Relaxed structures: In0.3125Ga0.6875As0.0625Sb0.9375/In0.1875Al0.625Ga0.1875As0.25Sb0.75 on GaSb(001)

Each layer is strained to the substrate's lattice, and an alloy is one quasirandom cell.

Bulk In0.1875Al0.625Ga0.1875As0.25Sb0.75, strained in its (001) plane (10 Al, 4 As, 3 Ga, 3 In and 12 Sb atoms), relaxed in r2SCAN+rVV10:
32
Lattice="8.6394 0 0 0 8.6394 0 0 0 12.1796" pbc="T T T"
In 8.623 0.002 0.738
Al 4.44 4.346 0.85
In 8.534 4.327 0.813
Al 4.337 8.617 0.765
Sb 2.234 4.338 2.361
As 6.395 4.346 2.37
Sb 2.217 8.607 2.398
Sb 6.415 8.617 2.398
Al 6.438 2.282 3.743
Al 6.539 6.359 3.837
Al 2.196 2.174 3.888
Ga 2.087 6.445 3.959
Sb 8.587 2.262 5.289
As 8.582 6.364 5.287
Sb 4.374 2.174 5.405
Sb 4.357 6.464 5.382
Ga 8.544 4.406 6.843
In 8.534 8.545 6.821
Al 4.433 4.332 6.934
Al 4.443 8.627 6.916
Sb 2.152 4.346 8.317
As 6.488 4.342 8.325
Sb 2.237 8.619 8.399
As 6.397 8.629 8.404
Al 6.444 2.178 9.684
Al 6.437 6.471 9.693
Al 2.192 2.196 9.876
Ga 2.203 6.446 9.896
Sb 8.585 2.184 11.233
Sb 8.593 6.465 11.227
Sb 4.375 2.194 11.422
Sb 4.375 6.449 11.401

A superlattice of the two layers (15 Al, 7 As, 19 Ga, 14 In and 41 Sb atoms), relaxed in r2SCAN:
96
Lattice="8.6394 0 0 0 8.6394 0 0 0 37.2203" pbc="T T T"
Ga 0.003 8.512 0.603
In 0.023 4.435 0.688
Ga 4.264 4.353 0.849
Ga 4.287 8.611 0.816
Sb 6.532 8.594 2.175
Sb 6.417 4.336 2.309
Sb 2.08 8.525 2.293
Sb 2.188 4.427 2.434
In 6.533 2.101 3.923
In 2.097 2.125 3.975
Ga 2.129 6.508 4.023
In 6.494 6.514 3.99
Sb 4.338 2.069 5.605
Sb 4.241 6.567 5.585
Sb 0.058 6.46 5.678
Sb 8.61 2.182 5.756
In 4.411 4.322 7.236
Ga 0.007 8.623 7.187
Ga 4.315 8.635 7.171
Ga 8.563 4.338 7.287
Sb 2.173 0 8.694
Sb 6.472 8.62 8.682
Sb 2.085 4.315 8.793
As 6.573 4.323 8.781
Ga 2.159 2.128 10.24
Ga 6.502 2.218 10.166
Ga 6.503 6.404 10.165
Ga 2.162 6.506 10.24
Sb 0.006 2.077 11.73
Sb 4.332 2.174 11.723
Sb 4.346 6.458 11.707
Sb 8.635 6.554 11.719
Ga 4.327 8.625 13.222
Ga 4.314 4.328 13.253
Ga 0.008 8.629 13.328
In 0.03 4.322 13.361
Sb 6.446 0.005 14.767
Sb 2.213 8.567 14.838
Sb 6.353 4.301 14.866
Sb 2.311 4.394 14.934
Ga 2.254 6.493 16.5
In 6.417 6.506 16.516
In 2.267 2.146 16.552
In 6.37 2.119 16.557
Sb 0.105 6.459 18.005
Sb 8.636 2.183 18.119
Sb 4.245 6.492 18.253
Sb 4.319 2.15 18.44
In 0.042 8.607 19.739
In 8.588 4.356 19.823
Al 4.403 4.384 19.883
Al 4.292 8.576 19.884
As 6.41 4.376 21.345
Sb 2.238 4.353 21.43
Sb 6.453 8.59 21.391
Sb 2.194 8.597 21.499
Al 6.445 2.286 22.705
Al 2.192 2.183 22.933
Al 6.55 6.356 22.854
Ga 2.077 6.442 23.031
Sb 8.567 2.266 24.29
As 8.571 6.359 24.322
Sb 4.396 2.176 24.396
Sb 4.37 6.466 24.399
Ga 8.532 4.397 25.849
In 8.527 8.553 25.827
Al 4.438 4.329 25.93
Al 4.448 8.634 25.915
Sb 2.147 4.342 27.299
As 6.487 4.34 27.314
Sb 2.238 8.624 27.392
As 6.393 8.633 27.402
Al 6.442 2.186 28.658
Al 6.437 6.465 28.665
Al 2.185 2.204 28.861
Ga 2.195 6.441 28.88
Sb 8.571 2.191 30.205
Sb 8.578 6.468 30.207
Sb 4.38 2.223 30.377
Sb 4.383 6.429 30.36
Al 4.35 8.627 31.832
In 8.585 0.012 31.887
Al 4.451 4.347 32.019
In 8.503 4.327 31.968
Sb 2.248 8.622 33.433
Sb 6.359 0.002 33.53
Sb 2.219 4.348 33.478
As 6.392 4.342 33.573
Al 2.201 2.15 34.942
Al 6.408 2.262 34.948
Al 6.517 6.405 34.98
Ga 2.107 6.5 35.002
As 8.63 6.542 36.312
Sb 8.638 2.094 36.376
Sb 4.301 6.465 36.504
Sb 4.285 2.182 36.567
